Relaxed point defects in Cu2Nb8O21 (C2/m)

Each is one defect in a periodic cell, named by the atoms that it adds and removes. Nearby atoms may have rearranged, and its site needn't be the most stable one. Unless it was free, the lattice is the bulk crystal's, which may come from another functional.

One interstitial K atom (Cu6KNb24O63, charge +1), loosely relaxed in r2SCAN:
94
Lattice="-1.8122 0 10.0304 10.5738 0 -0.0021 5.2869 9.6492 -0.001" pbc="T T T"
Cu 10.575 1.627 0.033
K 5.287 1.689 0.038
Cu 10.536 4.739 0.01
Cu 5.314 4.942 0.039
Cu 5.266 8.065 0.024
Nb 2.506 3.258 0.706
Nb 7.806 6.419 0.658
Nb 13.276 9.646 0.688
O 9.942 0.029 1.138
O 2.714 1.186 1.088
O 7.969 2.059 1.07
O 7.843 4.381 1.088
O 13.032 5.316 1.118
O 9.807 6.219 1.13
O 13.417 7.6 1.1
Cu 10.147 8.092 1.085
O 8.019 8.492 1.098
O 11.21 3.201 1.169
O 4.431 3.591 1.194
O 5.947 6.48 1.158
O 11.439 9.447 1.198
Nb 7.975 3.227 2.748
Nb 2.678 0.047 2.773
O 7.985 0.035 2.815
O 2.613 3.224 2.816
O 7.934 6.451 2.774
Nb 13.266 6.455 2.784
O 4.269 1.226 3.097
O 6.372 2.046 3.055
O 9.536 2.039 3.138
Nb -0.563 0.016 3.2
O 1.117 1.209 3.168
Nb 4.693 3.267 3.175
O 6.384 4.424 3.213
O 9.501 4.42 3.195
O 11.667 5.248 3.239
O 4.218 5.286 3.226
Nb 9.991 6.408 3.191
O 11.692 7.634 3.19
O 4.249 7.668 3.215
O 6.421 8.473 3.158
O 9.538 8.484 3.22
Nb 5.988 0.035 3.404
Nb 11.229 3.23 3.417
Nb 5.958 6.456 3.398
O 2.658 0.078 4.891
O 7.934 3.143 4.872
O 13.211 6.47 4.91
O 9.662 0.082 5.043
O 4.378 3.238 5.042
O 9.652 6.434 5.033
O 6.102 0.093 5.188
O 0.816 3.168 5.206
O 6.117 6.486 5.177
Nb 2.768 0.033 6.675
Nb 8.099 3.222 6.658
Nb 2.797 6.452 6.692
O 7.659 5.246 6.82
Nb 9.315 0.005 6.885
O 7.639 1.208 6.939
Nb 4.062 3.257 6.907
O 2.374 4.428 6.898
O 9.82 4.407 6.865
O 4.543 5.274 6.875
Nb 9.34 6.395 6.873
O 7.639 7.637 6.911
O 4.499 7.656 6.866
O 9.795 8.473 6.858
O 12.903 8.474 6.915
O 4.48 1.215 6.974
O 9.8 2.026 6.957
O 2.377 2.05 6.988
O 0.768 0.026 7.268
Nb 6.07 0.037 7.311
Nb 0.78 3.226 7.331
O 6.142 3.214 7.266
O 11.388 6.443 7.299
Nb 6.065 6.451 7.3
O 8.127 3.193 8.903
O 4.327 3.587 8.889
O 9.512 6.213 8.95
O 2.787 6.475 8.936
O 7.892 9.47 8.877
O -1.19 0.021 8.955
O 6.025 1.183 8.995
O 0.823 2.059 9.009
O 0.867 4.384 8.994
O 6.329 5.314 8.962
O 5.893 7.596 8.984
Cu 9.099 8.053 8.978
O 11.292 8.49 8.981
Nb 0.76 0.004 9.389
Nb 6.255 3.249 9.374
Nb 11.501 6.422 9.421

One interstitial K atom (Cu6KNb24O63, atomic moments summing to 1 μB), loosely relaxed in r2SCAN:
94
Lattice="-1.8122 0 10.0304 10.5738 0 -0.0021 5.2869 9.6492 -0.001" pbc="T T T"
Cu 10.631 1.635 0.034
Cu 5.235 4.832 0.022
Cu 5.386 8.059 0.026
Nb 7.776 6.457 0.625
Nb 13.22 9.647 0.636
Nb 2.501 3.224 0.651
O 6.023 0.071 1.018
O 9.767 6.403 1.005
O 13.483 7.61 1.019
O 9.902 0.061 1.11
O 2.51 1.17 1.086
O 8.085 2.073 1.065
O 4.488 3.247 1.056
O 11.21 3.24 1.139
O 7.779 4.394 1.078
O 13.069 5.3 1.063
O 5.898 6.474 1.112
O 8.039 8.5 1.085
O 7.93 0.049 2.739
Nb 7.965 3.238 2.734
O 7.864 6.466 2.717
Nb 13.246 6.459 2.696
Nb 2.657 0.011 2.757
O 2.604 3.28 2.762
O 11.651 7.681 2.79
O 6.33 2.089 2.947
O 4.238 5.26 3.025
Nb 9.897 6.425 3.023
O 4.177 1.265 3.053
Nb 4.672 3.282 3.131
O 9.507 4.411 3.051
O 6.357 8.479 3.098
Nb 9.975 0.045 3.161
Nb 5.907 0.12 3.207
O 1.103 1.22 3.235
O 9.52 2.043 3.207
O 6.381 4.435 3.228
O 4.189 7.666 3.198
O 9.526 8.505 3.223
O 11.642 5.324 3.262
Nb 11.224 3.26 3.38
Nb 5.916 6.462 3.368
O 7.913 3.152 4.871
O 2.852 6.299 4.943
O 7.938 9.631 4.89
O 6.11 0.309 5.019
O 4.357 3.21 5
O 9.381 6.329 4.963
O 14.934 9.623 5.037
O 11.374 3.285 5.174
O 6.067 6.486 5.157
K 11.419 7.579 5.156
Nb 8.076 3.181 6.664
Nb 8.082 9.624 6.679
Nb 2.91 6.346 6.775
Nb 9.288 6.362 6.834
O 4.49 1.172 6.906
O 2.349 2.007 6.851
O 9.816 1.987 6.89
Nb 4.061 3.174 6.885
O 9.76 4.368 6.9
O 4.58 5.175 6.917
O 7.589 5.182 6.864
O 7.657 7.612 6.913
O 9.832 8.439 6.875
O 12.941 8.438 6.878
Nb 4.064 9.617 6.899
O 7.676 1.169 6.958
O 2.403 4.368 6.98
O 4.53 7.598 6.956
Nb 6.07 0.067 7.319
Nb 0.771 3.201 7.297
O 6.103 3.15 7.269
O 11.389 6.339 7.264
Nb 6.102 6.432 7.299
O 6.108 9.623 7.272
O 2.769 0.014 8.921
O 8.056 3.208 8.916
O 2.753 6.398 8.925
O 9.457 6.459 8.947
O 11.419 8.504 8.921
O 6.049 1.181 8.974
O 0.832 2.043 8.952
O 4.19 3.212 8.951
O 11.302 4.366 8.962
O 6.087 5.273 8.957
O 6.124 7.61 8.958
O 4.187 9.641 8.962
Nb 6.176 3.233 9.398
Nb 11.417 6.426 9.358
Nb 6.187 9.648 9.398
Cu 3.358 1.643 9.977
Cu 8.629 4.825 9.966
Cu 8.947 8.079 9.989
